Relaxed structures from a DFT study of CH3CH(O)CH2N(CH2)CH2 adsorbed on Ni-terminated δ-Ni2Si(100) (axes b < a < c)

They can include metastable forms and reference structures, such as a clean host or a free molecule. Learned potentials proposed many of the starting structures, and made any amorphous part.

A slab (C5H10NNi48OSi24), relaxed in rev-vdW-DF2 with the first 32 atoms held:
89
Lattice="10.2355 0 0 -0.551 10.2207 0 0 0 25" pbc="T T F"
Ni 0.311 1.679 6
Ni 7.85 4.234 6
Ni 5.154 6.789 6
Ni 2.457 9.344 6
Ni 4.737 0.949 6.646
Ni 2.041 3.504 6.646
Ni 9.58 6.059 6.646
Ni 6.883 8.614 6.646
Si 9.008 0.055 6.872
Si 6.311 2.61 6.872
Si 3.615 5.165 6.872
Si 0.918 7.72 6.872
Si 2.542 1.332 7.232
Si -0.155 3.887 7.232
Si 7.384 6.443 7.232
Si 4.687 8.998 7.232
Ni 8.507 2.226 7.459
Ni 5.81 4.782 7.459
Ni 3.114 7.337 7.459
Ni 0.417 9.892 7.459
Ni 6.777 0.401 8.104
Ni 4.081 2.956 8.104
Ni 1.384 5.511 8.104
Ni 8.923 8.067 8.104
Ni 0.762 2.154 8.508
Ni 8.3 4.709 8.508
Ni 5.604 7.264 8.508
Ni 2.907 9.819 8.508
Ni 9.268 0.329 9.154
Ni 6.571 2.884 9.154
Ni 3.874 5.439 9.154
Ni 1.178 7.994 9.154
Si 4.99 1.226 9.335
Si 2.298 3.776 9.35
Si 9.84 6.324 9.346
Si 7.139 8.882 9.292
Si 8.73 2.469 9.79
Si 6.03 5.031 9.795
Si 3.337 7.575 9.78
Si 0.659 10.125 9.782
Ni 2.776 1.581 9.927
Ni 0.074 4.127 9.927
Ni 7.618 6.689 9.915
Ni 4.929 9.255 9.903
Ni 4.5 3.397 10.538
Ni 1.782 5.927 10.514
Ni 9.348 8.477 10.543
Ni 7.179 0.861 10.569
Ni 0.349 1.711 11.043
Ni 7.88 4.277 11.044
Ni 5.19 6.871 11.081
Ni 2.55 9.413 11.057
Ni 6.848 8.655 11.509
Ni 4.798 0.918 11.579
Ni 2.022 3.467 11.58
Ni 9.529 6.048 11.582
Si 8.996 0.012 12.025
Ni 8.483 2.215 12.229
Ni 5.783 4.777 12.222
Si 7.357 6.482 12.239
Ni 3.024 7.279 12.162
Ni 0.435 9.855 12.188
Si 2.58 1.306 12.261
Si 6.257 2.562 12.272
Si -0.176 3.871 12.254
Si 3.541 5.085 12.272
Si 0.8 7.63 12.285
Si 4.62 8.946 12.25
Ni 4.064 2.921 12.896
Ni 1.333 5.46 12.886
Ni 8.834 8.113 12.979
Ni 6.93 0.435 13.095
O 4.994 9.263 13.925
H 5.842 7.397 14.289
H 8.91 1.029 14.764
H 3.404 7.285 14.798
C 5.351 8.216 14.849
C 7.942 0.527 14.864
C 8.629 8.638 14.923
H 9.564 9.2 15.055
N 7.518 9.425 15.286
H 7.224 1.097 15.468
C 4.103 7.701 15.541
H 8.635 7.689 15.473
C 6.341 8.793 15.863
H 3.594 8.516 16.079
H 4.359 6.901 16.252
H 6.67 7.979 16.527
H 5.819 9.549 16.473

A slab (C5H10NNi48OSi24), relaxed in rev-vdW-DF2 with the first 32 atoms held:
89
Lattice="10.2355 0 0 -0.551 10.2207 0 0 0 25" pbc="T T F"
Ni 0.311 1.679 6
Ni 7.85 4.234 6
Ni 5.154 6.789 6
Ni 2.457 9.344 6
Ni 4.737 0.949 6.646
Ni 2.041 3.504 6.646
Ni 9.58 6.059 6.646
Ni 6.883 8.614 6.646
Si 9.008 0.055 6.872
Si 6.311 2.61 6.872
Si 3.615 5.165 6.872
Si 0.918 7.72 6.872
Si 2.542 1.332 7.232
Si -0.155 3.887 7.232
Si 7.384 6.443 7.232
Si 4.687 8.998 7.232
Ni 8.507 2.226 7.459
Ni 5.81 4.782 7.459
Ni 3.114 7.337 7.459
Ni 0.417 9.892 7.459
Ni 6.777 0.401 8.104
Ni 4.081 2.956 8.104
Ni 1.384 5.511 8.104
Ni 8.923 8.067 8.104
Ni 0.762 2.154 8.508
Ni 8.3 4.709 8.508
Ni 5.604 7.264 8.508
Ni 2.907 9.819 8.508
Ni 9.268 0.329 9.154
Ni 6.571 2.884 9.154
Ni 3.874 5.439 9.154
Ni 1.178 7.994 9.154
Si 9.83 6.325 9.263
Si 4.996 1.229 9.36
Si 2.307 3.769 9.366
Si 7.135 8.892 9.353
Si 8.725 2.469 9.792
Si 6.02 5.014 9.802
Si 3.357 7.563 9.785
Si 0.646 10.141 9.787
Ni 2.778 1.582 9.935
Ni 0.076 4.134 9.911
Ni 7.617 6.693 9.891
Ni 4.92 9.252 9.929
Ni 7.196 0.836 10.537
Ni 1.808 5.902 10.549
Ni 4.502 3.408 10.564
Ni 9.318 8.528 10.572
Ni 0.327 1.708 11.048
Ni 7.858 4.304 11.035
Ni 5.276 6.861 11.008
Ni 2.505 9.371 11.035
Ni 9.531 6.073 11.477
Ni 4.712 0.911 11.588
Ni 1.962 3.492 11.609
Ni 6.919 8.603 11.613
Si 0.959 7.691 11.937
Ni 8.454 2.224 12.223
Si 10.014 3.907 12.219
Ni 3.167 7.273 12.187
Ni 0.402 9.875 12.235
Si 8.952 0.008 12.28
Si 2.512 1.31 12.257
Si 6.213 2.543 12.267
Ni 5.689 4.743 12.267
Si 7.404 6.487 12.252
Si 4.719 8.969 12.272
Si 3.444 5.047 12.367
Ni 6.747 0.38 12.905
Ni 4.002 2.879 12.924
Ni 1.202 5.601 12.966
Ni 9.113 8.021 13.02
O 6.786 5.873 13.741
H 8.304 4.616 14.408
C 0.422 6.089 14.725
C 7.58 5.347 14.821
N 9.494 7.016 14.775
C 9.746 8.397 14.817
H 0.555 8.684 14.949
H 0.122 5.157 15.222
H 6.069 3.879 15.252
H 1.245 6.555 15.29
H 9.012 8.991 15.368
C 8.312 6.505 15.502
H 7.599 7.334 15.627
C 6.642 4.649 15.789
H 5.931 5.366 16.228
H 8.657 6.177 16.499
H 7.21 4.163 16.595

A slab (C5H10NNi48OSi24), relaxed in rev-vdW-DF2 with the first 32 atoms held:
89
Lattice="10.2355 0 0 -0.551 10.2207 0 0 0 25" pbc="T T F"
Ni 0.311 1.679 6
Ni 7.85 4.234 6
Ni 5.154 6.789 6
Ni 2.457 9.344 6
Ni 4.737 0.949 6.646
Ni 2.041 3.504 6.646
Ni 9.58 6.059 6.646
Ni 6.883 8.614 6.646
Si 9.008 0.055 6.872
Si 6.311 2.61 6.872
Si 3.615 5.165 6.872
Si 0.918 7.72 6.872
Si 2.542 1.332 7.232
Si -0.155 3.887 7.232
Si 7.384 6.443 7.232
Si 4.687 8.998 7.232
Ni 8.507 2.226 7.459
Ni 5.81 4.782 7.459
Ni 3.114 7.337 7.459
Ni 0.417 9.892 7.459
Ni 6.777 0.401 8.104
Ni 4.081 2.956 8.104
Ni 1.384 5.511 8.104
Ni 8.923 8.067 8.104
Ni 0.762 2.154 8.508
Ni 8.3 4.709 8.508
Ni 5.604 7.264 8.508
Ni 2.907 9.819 8.508
Ni 9.268 0.329 9.154
Ni 6.571 2.884 9.154
Ni 3.874 5.439 9.154
Ni 1.178 7.994 9.154
Si 9.828 6.325 9.25
Si 5.004 1.222 9.359
Si 2.306 3.771 9.359
Si 7.134 8.893 9.377
Si 8.727 2.445 9.803
Si 6.042 5.013 9.794
Si 3.351 7.579 9.785
Si 0.631 10.149 9.786
Ni 2.785 1.579 9.929
Ni 0.084 4.138 9.887
Ni 7.618 6.684 9.926
Ni 4.924 9.246 9.938
Ni 4.489 3.4 10.537
Ni 9.292 8.517 10.547
Ni 7.199 0.841 10.562
Ni 1.831 5.927 10.575
Ni 0.38 1.805 11
Ni 7.931 4.242 11.036
Ni 5.19 6.816 11.046
Ni 2.485 9.402 11.034
Ni 9.608 6.044 11.463
Ni 4.71 0.928 11.587
Ni 2.019 3.536 11.622
Ni 6.886 8.526 11.626
Si 0.901 7.771 11.929
Si -0.135 3.946 12.23
Ni 5.811 4.737 12.213
Ni 3.108 7.326 12.225
Ni 0.352 9.953 12.189
Si 2.519 1.363 12.274
Ni 8.485 2.084 12.264
Si 6.262 2.518 12.269
Si 3.564 5.107 12.29
Si 7.434 6.37 12.254
Si 4.674 8.974 12.261
Si 8.35 10.087 12.398
Ni 6.709 0.324 12.927
Ni 4.068 2.927 12.905
Ni 1.326 5.7 13.022
Ni 9.052 7.915 12.984
O 9.455 3.41 13.711
C 9.819 7.381 14.737
N 0.297 6.085 14.791
H 0.903 3.39 14.924
C 1.696 6.085 14.884
C -0.186 3.574 15.007
H 2.159 7.047 15.115
H 0.28 8.169 15.054
H 8.698 5.199 15.247
H 2.135 5.213 15.376
H 8.969 7.334 15.435
H 9.565 1.549 15.546
C 9.76 5.005 15.457
C 9.418 2.562 15.947
H 8.335 2.741 16.035
H 9.931 5.105 16.544
H 9.874 2.618 16.946

A slab (C5H10NNi48OSi24), relaxed in rev-vdW-DF2 with the first 32 atoms held:
89
Lattice="10.2355 0 0 -0.551 10.2207 0 0 0 25" pbc="T T F"
Ni 0.311 1.679 6
Ni 7.85 4.234 6
Ni 5.154 6.789 6
Ni 2.457 9.344 6
Ni 4.737 0.949 6.646
Ni 2.041 3.504 6.646
Ni 9.58 6.059 6.646
Ni 6.883 8.614 6.646
Si 9.008 0.055 6.872
Si 6.311 2.61 6.872
Si 3.615 5.165 6.872
Si 0.918 7.72 6.872
Si 2.542 1.332 7.232
Si -0.155 3.887 7.232
Si 7.384 6.443 7.232
Si 4.687 8.998 7.232
Ni 8.507 2.226 7.459
Ni 5.81 4.782 7.459
Ni 3.114 7.337 7.459
Ni 0.417 9.892 7.459
Ni 6.777 0.401 8.104
Ni 4.081 2.956 8.104
Ni 1.384 5.511 8.104
Ni 8.923 8.067 8.104
Ni 0.762 2.154 8.508
Ni 8.3 4.709 8.508
Ni 5.604 7.264 8.508
Ni 2.907 9.819 8.508
Ni 9.268 0.329 9.154
Ni 6.571 2.884 9.154
Ni 3.874 5.439 9.154
Ni 1.178 7.994 9.154
Si 4.993 1.218 9.312
Si 2.295 3.779 9.317
Si 9.836 6.331 9.348
Si 7.141 8.881 9.341
Si 8.748 2.46 9.785
Si 6.033 5.023 9.793
Si 3.335 7.586 9.793
Si 0.642 10.13 9.778
Ni 2.782 1.59 9.912
Ni 0.081 4.136 9.922
Ni 7.611 6.681 9.925
Ni 4.919 9.244 9.922
Ni 7.193 0.818 10.536
Ni 1.801 5.958 10.536
Ni 9.321 8.481 10.512
Ni 4.492 3.41 10.567
Ni 7.884 4.262 11.041
Ni 5.18 6.825 11.049
Ni 0.407 1.744 11.062
Ni 2.497 9.424 11.074
Ni 4.688 0.989 11.541
Ni 2.111 3.485 11.548
Ni 9.555 6.014 11.577
Ni 6.835 8.598 11.572
Si 6.294 2.565 12.068
Ni 8.523 2.189 12.192
Ni 5.789 4.764 12.243
Ni 3.083 7.34 12.225
Ni 0.336 9.821 12.161
Si 2.458 1.263 12.265
Si -0.114 3.855 12.252
Si 3.569 5.133 12.262
Si 7.358 6.424 12.252
Si 0.838 7.627 12.267
Si 4.664 9.039 12.252
Si 8.353 10.185 12.27
Ni 1.371 5.47 12.888
Ni 8.869 8.011 12.88
Ni 6.725 0.434 12.954
Ni 4.211 3.001 13.095
O 2.697 1.819 13.891
H 3.712 9.99 14.736
H 1.236 9.585 14.8
C 6.514 0.911 14.896
C 5.094 2.89 14.925
H 6.029 3.452 14.99
H 7.361 1.563 15.14
C 2.784 1.253 15.209
N 5.288 1.534 15.187
H 0.697 0.699 15.255
C 4.157 0.633 15.423
H 6.038 10.15 15.383
C 1.676 0.243 15.456
H 4.287 3.346 15.515
H 2.645 2.109 15.894
H 4.22 0.245 16.456
H 1.149 10.126 16.503

A slab (C5H10NNi48OSi24), relaxed in rev-vdW-DF2 with the first 32 atoms held:
89
Lattice="10.2355 0 0 -0.551 10.2207 0 0 0 25" pbc="T T F"
Ni 0.311 1.679 6
Ni 7.85 4.234 6
Ni 5.154 6.789 6
Ni 2.457 9.344 6
Ni 4.737 0.949 6.646
Ni 2.041 3.504 6.646
Ni 9.58 6.059 6.646
Ni 6.883 8.614 6.646
Si 9.008 0.055 6.872
Si 6.311 2.61 6.872
Si 3.615 5.165 6.872
Si 0.918 7.72 6.872
Si 2.542 1.332 7.232
Si -0.155 3.887 7.232
Si 7.384 6.443 7.232
Si 4.687 8.998 7.232
Ni 8.507 2.226 7.459
Ni 5.81 4.782 7.459
Ni 3.114 7.337 7.459
Ni 0.417 9.892 7.459
Ni 6.777 0.401 8.104
Ni 4.081 2.956 8.104
Ni 1.384 5.511 8.104
Ni 8.923 8.067 8.104
Ni 0.762 2.154 8.508
Ni 8.3 4.709 8.508
Ni 5.604 7.264 8.508
Ni 2.907 9.819 8.508
Ni 9.268 0.329 9.154
Ni 6.571 2.884 9.154
Ni 3.874 5.439 9.154
Ni 1.178 7.994 9.154
Si 7.133 8.887 9.294
Si 4.992 1.221 9.36
Si 2.299 3.78 9.354
Si 9.847 6.328 9.357
Si 8.74 2.476 9.783
Si 6.029 5.028 9.787
Si 3.328 7.577 9.798
Si 0.656 10.114 9.793
Ni 2.775 1.578 9.931
Ni 0.081 4.136 9.935
Ni 7.622 6.693 9.898
Ni 4.918 9.248 9.921
Ni 7.183 0.858 10.53
Ni 4.501 3.382 10.532
Ni 1.813 5.968 10.561
Ni 9.333 8.477 10.567
Ni 0.352 1.691 11.041
Ni 7.866 4.284 11.041
Ni 5.179 6.871 11.019
Ni 2.565 9.409 11.035
Ni 6.853 8.627 11.519
Ni 4.762 0.924 11.619
Ni 2.006 3.455 11.58
Ni 9.523 6.04 11.59
Si 9.003 0 12.093
Ni 8.492 2.224 12.185
Ni 5.755 4.791 12.202
Si 3.516 5.091 12.215
Si 7.337 6.462 12.213
Ni 0.442 9.829 12.199
Si 2.558 1.299 12.272
Si 6.249 2.586 12.285
Si -0.177 3.87 12.266
Ni 3.028 7.303 12.264
Si 0.782 7.61 12.329
Si 4.747 9.031 12.325
Ni 4.04 2.939 12.896
Ni 1.32 5.439 12.914
Ni 6.884 0.448 12.955
Ni 8.783 8.067 13.004
O 4.179 8.343 13.812
H 5.598 6.875 14.223
C 4.94 7.579 14.769
C 7.501 0.27 14.853
C 8.133 8.354 14.917
H 8.484 0.744 14.954
H 3.294 6.2 14.986
H 9.043 8.893 15.227
N 6.982 9.128 15.152
H 6.71 0.8 15.4
H 8.049 7.369 15.39
C 3.955 6.8 15.627
C 5.774 8.496 15.678
H 5.111 9.293 16.047
H 3.332 7.485 16.222
H 4.49 6.117 16.304
H 6.087 7.884 16.54
